Relaxed point defects in Al2TiO5 (Pnma)

Each is one defect in a periodic cell, named by the atoms that it adds and removes. Nearby atoms may have rearranged, and its site needn't be the most stable one. Unless it was free, the lattice is the bulk crystal's, which may come from another functional.

Be in place of one Al atom (Al23BeO60Ti12, charge +1), loosely relaxed in r2SCAN:
96
Lattice="0 3.6315 9.4375 -9.5162 -3.6315 0 0 -10.8946 0" pbc="T T T"
O -7.066 -11.825 0.033
O -7.136 -8.158 0.011
O -7.157 -4.467 0.033
O -2.216 -6.321 0.336
O -5.342 -2.809 0.473
Al -2.431 -0.894 0.538
O -8.822 -13.594 0.553
O -8.74 -9.985 0.594
O -5.467 -9.922 0.589
Al -2.446 -8.226 0.578
O -8.742 -6.319 0.575
Al -2.323 -4.429 0.669
O -5.689 -6.303 0.775
Al -5.398 -11.76 0.974
Al -5.43 -8.094 1.021
Al -5.586 -4.55 1.131
Ti -8.973 -11.791 1.17
Ti -8.886 -8.143 1.167
Ti -8.976 -4.518 1.171
O -3.776 -4.549 1.736
O -3.704 -0.891 1.815
O -3.716 -8.172 1.85
O -1.17 -8.173 1.922
O -1.181 -0.943 1.915
O -1.115 -4.398 1.971
O -5.916 -11.825 2.782
O -5.91 -8.186 2.848
O -8.452 -11.814 2.866
O -8.417 -8.189 2.881
O -8.453 -4.514 2.873
O -5.936 -4.442 2.879
Ti -4.166 -4.53 3.518
Ti -4.188 -0.915 3.538
Ti -4.193 -8.169 3.567
Al -0.647 -8.171 3.748
Al -0.607 -4.532 3.747
Al -0.651 -0.906 3.738
O -0.698 -6.354 4.117
O -4.014 -6.342 4.13
O -3.981 -2.725 4.056
O -0.675 -2.715 4.147
O -0.716 0.905 4.127
Al -7.185 -11.809 4.157
O -4.008 -9.991 4.168
Al -7.177 -8.167 4.198
Al -7.207 -4.528 4.213
O -2.347 -4.544 4.635
O -2.363 -8.169 4.705
O -2.363 -0.916 4.688
O -7.164 -9.997 4.757
O -7.184 -6.354 4.759
O -7.188 -2.708 4.762
Al -2.356 -6.345 5.249
Al -2.334 -2.744 5.219
O -8.844 -11.798 5.308
O -8.828 -8.175 5.321
O -5.521 -8.169 5.317
O -8.816 -4.53 5.333
O -5.542 -4.532 5.29
O -5.505 -0.922 5.264
Al -2.347 0.899 5.275
Al -8.904 -9.99 5.701
Al -8.898 -6.352 5.705
Al -8.887 -2.712 5.695
Ti -5.35 -10.001 5.827
Ti -5.346 -6.333 5.879
Ti -5.372 -2.727 5.892
O -3.643 -2.922 6.487
O -3.626 -6.311 6.623
O -1.102 -6.349 6.563
O -1.104 -2.698 6.568
O -1.071 0.892 6.574
O -3.621 0.875 6.654
O -8.4 -9.976 7.516
O -8.392 -6.366 7.543
O -8.321 -2.683 7.518
O -5.841 -10.002 7.556
O -5.856 -6.283 7.588
O -5.713 -2.688 7.664
Be -4.117 -3.1 8.033
Ti -0.61 -6.337 8.272
Ti -0.58 -2.682 8.267
Ti -0.51 0.917 8.26
Al -4.143 -6.269 8.442
Al -4.172 1.138 8.386
Al -7.127 -9.974 8.842
O -4.106 -8.062 8.826
O -3.983 -4.461 8.832
O -0.825 -4.507 8.843
O -3.106 -1.969 8.78
Al -7.102 -6.338 8.908
Al -7.055 -2.688 8.921
O -0.708 -0.865 8.927
O -0.826 2.706 8.862
O -2.572 0.857 9.337
O -2.423 -6.352 9.42

Be in place of one Al atom (Al23BeO60Ti12, charge +3), loosely relaxed in r2SCAN:
96
Lattice="0 3.6315 9.4375 -9.5162 -3.6315 0 0 -10.8946 0" pbc="T T T"
O -7.081 -11.742 0.023
O -7.128 -4.542 0.001
O -2.474 -6.522 0.052
O -8.728 -13.6 0.548
O -8.772 -9.983 0.482
O -5.329 -9.925 0.523
O -8.783 -6.388 0.516
O -5.492 -6.289 0.564
Al -2.465 -4.447 0.561
O -5.527 -2.708 0.622
Al -2.406 -0.937 0.558
Al -2.32 -8.385 0.693
Al -5.378 -11.791 0.98
Al -5.437 -8.127 1.02
Ti -8.892 -11.791 1.131
Ti -8.971 -8.196 1.112
Ti -8.93 -4.542 1.096
Al -5.471 -4.459 1.093
O -3.687 -8.181 1.831
O -1.1 -8.222 1.946
O -1.175 -4.604 1.875
O -3.711 -4.433 1.893
O -3.669 -1 1.875
O -1.129 -0.871 1.872
O -5.891 -11.768 2.806
O -8.413 -11.748 2.839
O -8.428 -8.214 2.805
O -5.897 -8.134 2.797
O -8.416 -4.532 2.808
O -5.901 -4.499 2.873
Ti -4.162 -8.17 3.553
Ti -4.168 -4.53 3.62
Ti -4.187 -0.898 3.578
Al -0.603 -8.166 3.729
Al -0.595 -4.593 3.677
Al -0.592 -0.855 3.653
O -0.623 -2.72 4.035
Al -7.19 -11.703 4.137
O -3.994 -9.998 4.116
Al -7.175 -8.168 4.124
O -0.698 -6.372 4.109
O -3.99 -6.33 4.131
Al -7.215 -4.596 4.14
O -0.659 0.928 4.122
O -4.012 -2.71 4.506
O -2.318 -4.521 4.611
O -2.304 -0.908 4.594
O -7.168 -9.94 4.734
O -2.36 -8.176 4.668
O -7.164 -6.373 4.712
O -7.193 -2.721 4.72
Al -2.175 -2.71 4.997
Al -2.321 -6.366 5.239
Al -2.338 0.91 5.236
O -8.789 -11.791 5.296
O -8.858 -8.162 5.258
O -5.482 -8.165 5.263
O -8.818 -4.546 5.265
O -5.544 -4.539 5.336
O -5.561 -0.882 5.281
Al -8.866 -6.362 5.612
Al -8.878 -9.97 5.688
Al -8.938 -2.719 5.681
Ti -5.623 -2.702 5.75
Ti -5.344 -9.962 5.883
Ti -5.331 -6.369 5.861
O -1.075 -6.348 6.546
O -1.309 -2.727 6.549
O -3.602 -6.343 6.615
O -3.613 0.875 6.598
O -1.092 0.902 6.553
O -8.415 -6.355 7.428
O -8.35 -9.941 7.499
O -8.357 -2.779 7.472
O -5.736 -2.6 7.531
O -5.825 -9.987 7.593
O -5.836 -6.386 7.563
Ti -0.538 -6.369 8.237
Ti -0.568 -2.763 8.183
Ti -0.585 0.879 8.258
Al -4.107 -6.488 8.399
O -3.415 -3.303 8.379
Al -4.113 0.907 8.414
Be -4.682 -2.233 8.648
O -4.076 -8.225 8.849
Al -7.11 -6.336 8.837
Al -7.139 -2.723 8.843
O -0.874 -0.978 8.829
O -0.719 2.712 8.821
Al -7.094 -9.961 8.889
O -0.785 -4.559 8.873
O -4.031 -4.534 8.862
O -4.025 -0.866 8.869
O -2.437 -6.415 9.396
O -7.078 -4.537 9.423
O -2.383 0.931 9.392

Be in place of one Al atom (Al23BeO60Ti12, atomic moments summing to 0.9 μB), loosely relaxed in r2SCAN:
96
Lattice="0 3.6315 9.4375 -9.5162 -3.6315 0 0 -10.8946 0" pbc="T T T"
O -7.1 -11.814 0.029
O -7.07 -4.448 0.209
Al -2.411 -8.171 0.537
Al -2.421 -4.542 0.529
O -8.794 -13.6 0.552
O -8.723 -9.969 0.553
O -5.483 -9.995 0.602
O -8.944 -6.372 0.575
O -5.382 -2.679 0.605
Al -2.387 -0.895 0.551
O -5.245 -6.334 0.728
Al -5.378 -11.789 0.993
Al -5.401 -8.214 0.972
Al -5.408 -4.463 1.012
Ti -8.873 -4.58 1.127
Ti -8.946 -11.797 1.157
Ti -8.968 -8.139 1.156
O -3.688 -8.169 1.837
O -3.681 -4.534 1.846
O -1.151 -8.154 1.907
O -1.162 -4.588 1.908
O -3.664 -0.876 1.855
O -1.126 -0.87 1.891
O -5.902 -11.809 2.817
O -5.914 -8.176 2.788
O -5.891 -4.52 2.833
O -8.434 -11.809 2.865
O -8.438 -8.151 2.858
O -8.426 -4.579 2.857
Ti -4.195 -8.178 3.555
Ti -4.176 -4.54 3.566
Ti -4.181 -0.908 3.556
Al -0.635 -8.175 3.723
Al -0.638 -4.549 3.723
Al -0.634 -0.915 3.687
O -4.014 -9.988 4.15
O -4.007 -6.363 4.141
O -0.693 -6.362 4.118
O -0.723 -2.735 4.1
O -0.69 0.904 4.115
Al -7.18 -11.814 4.182
Al -7.181 -8.175 4.165
Al -7.183 -4.548 4.168
O -4.006 -2.725 4.16
O -7.171 -9.991 4.741
O -2.353 -8.175 4.673
O -7.161 -6.36 4.746
O -2.357 -4.549 4.69
O -7.171 -2.74 4.75
O -2.353 -0.904 4.682
Al -2.345 -2.721 5.249
O -8.814 -11.815 5.316
O -8.823 -8.174 5.302
O -5.524 -8.179 5.28
Al -2.336 -6.363 5.258
O -8.842 -4.561 5.278
O -5.517 -4.542 5.312
O -5.536 -0.92 5.318
Al -2.343 0.908 5.263
Al -8.881 -9.995 5.699
Al -8.891 -6.362 5.686
Al -8.917 -2.75 5.67
Ti -5.343 -9.993 5.895
Ti -5.335 -6.366 5.879
Ti -5.348 -2.733 5.91
O -3.608 -6.363 6.618
O -1.074 -6.353 6.56
O -3.626 -2.706 6.632
O -1.086 -2.739 6.554
O -3.619 0.912 6.626
O -1.089 0.939 6.565
O -8.359 -9.995 7.517
O -8.362 -6.341 7.506
O -8.375 -2.915 7.46
O -5.836 -9.98 7.608
O -5.831 -6.365 7.59
O -5.84 -2.81 7.661
Ti -0.566 -6.352 8.273
Be -7.159 -3.331 8.299
Ti -0.568 -2.723 8.259
Ti -0.566 0.902 8.285
Al -4.103 -6.358 8.432
Al -4.102 -2.719 8.449
Al -4.111 0.923 8.457
O -4.044 -8.153 8.839
O -4.073 -4.547 8.842
O -4.065 -0.9 8.834
O -0.801 -0.926 8.844
O -0.749 2.728 8.829
Al -7.11 -9.973 8.899
Al -7.101 -6.376 8.889
O -0.761 -4.526 8.857
O -2.401 -6.344 9.398
O -7.055 -4.495 9.386
O -2.422 -2.732 9.402
O -2.404 0.915 9.406

Be in place of one Al atom (Al23BeO60Ti12, charge +2, atomic moments summing to 0.9 μB), loosely relaxed in r2SCAN:
96
Lattice="0 3.6315 9.4375 -9.5162 -3.6315 0 0 -10.8946 0" pbc="T T T"
O -7.094 -11.777 0.04
O -2.371 -6.336 0.077
O -7.041 -4.479 0.106
O -7.063 -8.352 0.161
O -8.617 -6.355 0.362
O -8.844 -10.011 0.522
O -5.479 -6.348 0.513
O -8.749 -13.61 0.561
O -5.288 -10.036 0.629
Al -2.389 -8.217 0.578
Al -2.356 -4.52 0.623
O -5.424 -2.675 0.616
Al -2.401 -0.891 0.552
Al -5.36 -11.798 1.009
Al -5.385 -8.243 1.005
Al -5.342 -4.45 1.03
Ti -8.831 -8.18 1.1
Ti -8.895 -4.542 1.093
Ti -8.948 -11.796 1.155
O -1.142 -8.215 1.912
O -3.653 -8.135 1.88
O -3.627 -4.469 1.924
O -1.07 -4.473 1.887
O -3.627 -0.997 1.892
O -1.107 -0.943 1.86
O -5.886 -11.784 2.814
O -8.389 -8.184 2.832
O -5.87 -8.172 2.821
O -8.416 -4.602 2.814
O -5.872 -4.559 2.811
O -8.434 -11.738 2.852
Ti -4.158 -8.177 3.576
Ti -4.171 -4.558 3.614
Ti -4.185 -0.9 3.57
Al -0.614 -0.924 3.646
Al -0.657 -8.138 3.697
Al -0.58 -4.57 3.676
Al -7.178 -11.753 4.143
O -0.735 -6.353 4.086
Al -7.169 -4.595 4.127
O -0.66 -2.737 4.089
O -0.683 0.905 4.069
O -3.999 -10.007 4.17
Al -7.151 -8.175 4.155
O -3.987 -6.354 4.177
O -4.035 -2.717 4.34
O -7.212 -2.733 4.635
O -2.314 -0.918 4.641
O -2.332 -8.194 4.71
O -7.164 -6.386 4.737
O -2.349 -4.522 4.662
O -7.158 -9.958 4.754
Al -2.24 -2.724 5.074
O -8.818 -11.787 5.277
O -8.858 -8.176 5.281
O -5.486 -8.176 5.32
Al -2.331 -6.354 5.265
O -8.827 -4.562 5.258
O -5.584 -4.552 5.312
O -5.604 -0.905 5.315
Al -2.319 0.892 5.287
Al -8.926 -2.731 5.437
Al -8.863 -9.976 5.708
Al -8.875 -6.372 5.653
Ti -5.461 -2.725 5.804
Ti -5.32 -9.984 5.896
Ti -5.323 -6.37 5.923
O -1.06 -6.358 6.549
O -1.301 -2.714 6.584
O -3.572 0.848 6.645
O -0.957 0.888 6.571
O -3.604 -6.328 6.651
O -4.217 -2.69 7.005
O -8.214 -2.679 7.215
O -8.344 -9.972 7.523
O -8.436 -6.369 7.465
O -5.807 -9.991 7.61
O -5.841 -6.369 7.626
O -6.927 -2.735 7.585
Ti -0.628 -2.735 8.238
Ti -0.562 -6.342 8.256
Ti -0.641 0.903 8.337
Al -4.108 0.907 8.449
Al -4.103 -6.367 8.492
O -3.981 -8.197 8.84
O -0.793 -4.542 8.842
Al -4.041 -2.719 8.753
O -0.711 -0.906 8.837
O -0.692 2.719 8.827
Al -7.082 -9.95 8.905
Al -7.159 -6.401 8.85
O -4.021 -4.546 8.911
O -4.026 -0.875 8.961
Be -6.969 -2.454 9.296
O -2.368 -6.378 9.427
O -2.319 0.909 9.381

Be in place of one Al atom (Al47BeO120Ti24, charge -1), loosely relaxed in r2SCAN:
192
Lattice="-9.5162 0 9.4375 9.5162 0 9.4375 0 10.8946 9.4375" pbc="T T T"
Al -0.631 2.725 3.735
O -0.692 0.905 4.111
O 2.341 0.896 4.749
O -2.335 2.727 4.692
Al -2.34 0.91 5.262
O 0.7 2.715 5.324
Al 0.613 0.888 5.689
Al 0.642 4.537 5.71
Ti 4.185 0.901 5.921
O -3.609 0.907 6.631
O -1.081 0.928 6.563
O 5.889 0.921 6.65
O -1.069 4.553 6.56
O 1.136 0.748 7.488
O 1.156 4.541 7.532
O 3.65 0.819 7.629
O -5.833 0.91 7.594
O 3.671 4.536 7.604
Ti -0.569 0.907 8.29
Ti -0.566 4.544 8.279
Ti -0.571 8.173 8.267
Be 2.357 0.375 8.373
Al -4.115 0.916 8.458
Al 5.358 0.913 8.528
Al -4.118 4.543 8.462
O -4.062 2.729 8.848
O -0.76 2.729 8.832
O 5.49 2.74 8.817
Al -7.099 0.912 8.893
Al 2.414 4.544 8.927
O -0.772 6.368 8.858
O -2.412 0.911 9.412
O 7.135 0.91 9.42
O -2.416 4.55 9.409
O -7.099 2.728 9.467
O 2.422 6.353 9.483
O 2.39 2.829 9.63
O -8.748 0.912 10.01
O -5.454 0.91 10.041
O 0.562 0.9 10.027
Al -2.385 2.734 9.999
Al 7.102 2.732 9.97
O -5.452 4.547 10.046
O 0.696 4.568 9.996
O 4.127 4.55 10.032
Al -2.415 6.36 9.981
O 0.765 8.169 10.002
O 4.319 0.918 10.116
Al -5.385 2.727 10.424
Al 4.091 2.691 10.416
Al 4.139 6.354 10.423
Ti 0.667 2.694 10.565
Ti 0.562 6.348 10.603
Ti 0.579 9.986 10.595
O -3.673 2.72 11.289
O 8.38 2.724 11.345
O -1.124 2.766 11.333
O 5.871 2.801 11.295
O -3.681 6.372 11.284
O -1.139 9.986 11.342
O -1.155 6.369 11.353
O 3.619 6.349 12.245
O -5.906 6.361 12.247
O 3.614 9.984 12.246
O -8.428 2.723 12.316
O -5.902 2.72 12.253
O 1.09 2.701 12.308
O 3.626 2.716 12.262
O 1.082 6.346 12.309
O 1.088 9.979 12.3
Ti -4.179 2.72 12.994
Ti 5.345 2.73 12.976
Ti -4.185 6.356 12.992
Ti 5.339 6.351 12.99
Ti -4.184 9.986 12.977
Al -0.631 2.727 13.125
Al -0.634 6.349 13.168
Al -0.635 9.979 13.163
O -0.699 8.162 13.549
O -3.996 0.906 13.591
O -0.703 0.911 13.554
O 5.529 0.909 13.575
Al -7.17 2.714 13.628
Al 2.346 2.72 13.612
O -3.999 4.539 13.582
O -0.693 4.538 13.562
O 5.524 4.542 13.598
O 8.833 4.541 13.553
Al 2.346 6.347 13.61
Al -7.171 6.357 13.618
O -4.004 8.171 13.592
O 5.523 8.17 13.582
Al 2.343 9.982 13.61
O -2.349 2.726 14.126
O -2.35 6.353 14.125
O 7.179 6.356 14.124
O -2.341 9.984 14.125
O 2.349 0.91 14.192
O -7.168 4.537 14.186
O 2.352 4.536 14.185
O 2.351 8.165 14.178
Al -2.349 0.915 14.703
O 3.997 2.724 14.747
Al -2.342 4.538 14.697
Al 7.182 4.54 14.703
O -5.524 6.354 14.734
O 3.998 6.354 14.73
Al -2.344 8.172 14.694
Al 7.179 8.17 14.695
O -5.523 9.988 14.729
O 0.682 9.971 14.726
O 3.999 9.985 14.731
O -5.525 2.716 14.751
O 0.698 2.724 14.755
O -8.814 6.356 14.751
O 0.699 6.353 14.753
Al 0.63 0.913 15.136
Al 0.636 4.535 15.136
Al 0.634 8.165 15.131
Ti 4.188 0.91 15.323
Ti -5.335 4.535 15.339
Ti 4.191 4.535 15.326
Ti -5.331 8.174 15.322
Ti 4.189 8.167 15.32
O -1.087 0.91 16.002
O -1.08 4.542 16.004
O -1.078 8.157 15.994
O 8.441 8.175 15.997
O 5.912 4.544 16.075
O -3.612 4.551 16.067
O -3.608 8.178 16.067
O 5.911 8.161 16.063
O 1.146 0.91 16.962
O 1.153 4.543 16.962
O 3.684 4.545 17.035
O -8.362 8.164 16.959
O -5.835 8.169 17.031
O 1.154 8.185 16.95
O 3.681 8.177 17.025
Ti -0.581 0.911 17.71
Ti -0.569 4.545 17.71
Ti -0.567 8.177 17.701
Al -4.12 4.544 17.904
Al -4.117 8.175 17.889
Al 5.399 8.175 17.887
O -0.751 2.73 18.3
Al 2.419 4.543 18.335
O -4.051 6.364 18.272
O -0.745 6.365 18.303
O 5.443 6.365 18.284
Al -7.097 8.167 18.335
Al 2.418 8.18 18.333
O -4.063 9.99 18.279
O -0.796 9.973 18.286
O 5.488 9.973 18.267
O 8.762 9.987 18.297
O -2.388 4.554 18.843
O -2.413 8.167 18.845
O 7.114 8.167 18.84
O 2.419 10.03 18.83
O 2.416 6.359 18.897
O -7.098 9.987 18.901
Al -2.406 6.362 19.415
O 0.783 8.19 19.435
Al -2.412 9.983 19.416
Al 7.105 9.984 19.41
O 0.77 4.548 19.452
O -5.447 8.172 19.475
O 4.035 8.197 19.475
Al 4.122 10.042 19.84
Al 4.121 6.372 19.859
Al -5.389 9.988 19.858
Ti 0.581 2.73 20.045
Ti 0.585 6.373 20.036
Ti 0.567 10.028 20.031
O -3.662 6.367 20.726
O 5.866 9.907 20.732
O -3.675 9.993 20.722
O -1.136 6.367 20.783
O -1.152 9.949 20.788
O 1.088 6.365 21.746
O 1.082 10.013 21.74
O 3.611 10.009 21.673
Ti -4.181 9.99 22.428
Al -0.626 6.357 22.607
Al -0.634 9.99 22.603
O -0.689 8.174 22.995
Al 2.343 9.998 23.044
O 2.348 8.179 23.615
O -2.348 9.988 23.57
O 0.694 9.989 24.189
Al 0.639 8.174 24.575
